Relaxed point defects in TiB2 (P6/mmm)

Each is one defect in a periodic cell, named by the atoms that it adds and removes. Nearby atoms may have rearranged, and its site needn't be the most stable one. Unless it was free, the lattice is the bulk crystal's, which may come from another functional.

Ru in place of one Ti atom (B54RuTi26), relaxed in r2SCAN:
81
Lattice="9.075 0 -3.2218 -4.5375 7.8592 -3.2218 4.5375 7.8592 3.2218" pbc="T T T"
B 4.54 6.113 -4.812
B 3.027 6.986 -4.812
B 6.055 6.987 -4.812
B 3.027 8.736 -4.812
B 6.055 8.734 -4.812
B 4.54 9.609 -4.812
Ti 4.545 2.619 -3.221
Ti 7.563 2.626 -3.222
Ti -0.001 5.244 -3.221
Ti 3.029 5.242 -3.222
Ti 6.046 5.253 -3.226
Ru -4.534 7.861 -3.22
Ti -1.504 7.861 -3.222
Ti 1.529 7.861 -3.226
Ti 4.541 7.861 -3.196
Ti 7.564 7.861 -3.222
Ti -0.001 10.478 -3.221
Ti 3.029 10.48 -3.222
Ti 6.046 10.469 -3.226
Ti 4.545 13.103 -3.221
Ti 7.563 13.096 -3.222
B 4.541 0.875 -1.61
B 3.027 1.747 -1.607
B 6.054 1.747 -1.613
B 0.003 3.493 -1.607
B 3.026 3.494 -1.607
B 6.055 3.494 -1.612
B 9.078 3.493 -1.613
B -1.509 4.368 -1.61
B 1.516 4.366 -1.607
B 4.541 4.365 -1.61
B 7.565 4.366 -1.612
B 10.59 4.368 -1.61
B -1.511 6.115 -1.613
B 1.513 6.113 -1.61
B 4.54 6.113 -1.61
B 7.568 6.113 -1.61
B 10.592 6.115 -1.607
B 0.002 6.989 -1.612
B 3.027 6.987 -1.61
B 6.054 6.987 -1.61
B 9.08 6.989 -1.607
B 0.002 8.733 -1.612
B 3.027 8.735 -1.61
B 6.054 8.735 -1.61
B 9.079 8.733 -1.607
B -1.511 9.607 -1.613
B 1.513 9.609 -1.61
B 4.54 9.608 -1.61
B 7.568 9.609 -1.61
B 10.592 9.607 -1.607
B -1.509 11.354 -1.61
B 1.516 11.356 -1.607
B 4.541 11.356 -1.61
B 7.565 11.356 -1.612
B 10.59 11.354 -1.61
B 0.003 12.229 -1.607
B 3.026 12.228 -1.607
B 6.055 12.228 -1.613
B 9.078 12.229 -1.613
B 3.027 13.975 -1.607
B 6.054 13.975 -1.613
B 4.541 14.846 -1.61
Ti 1.518 2.626 0.003
Ti 0.003 5.236 0.001
Ti 6.052 5.242 0.002
Ti 3.035 5.253 0.007
Ti 1.517 7.861 0.002
Ti 4.541 7.861 -0.024
Ti 7.552 7.861 0.006
Ti 10.586 7.861 0.002
Ti 0.003 10.486 0.001
Ti 3.035 10.469 0.007
Ti 6.052 10.48 0.002
Ti 1.518 13.096 0.003
B 4.541 6.113 1.592
B 3.026 6.988 1.592
B 6.054 6.986 1.592
B 3.026 8.734 1.593
B 6.054 8.736 1.592
B 4.541 9.609 1.592
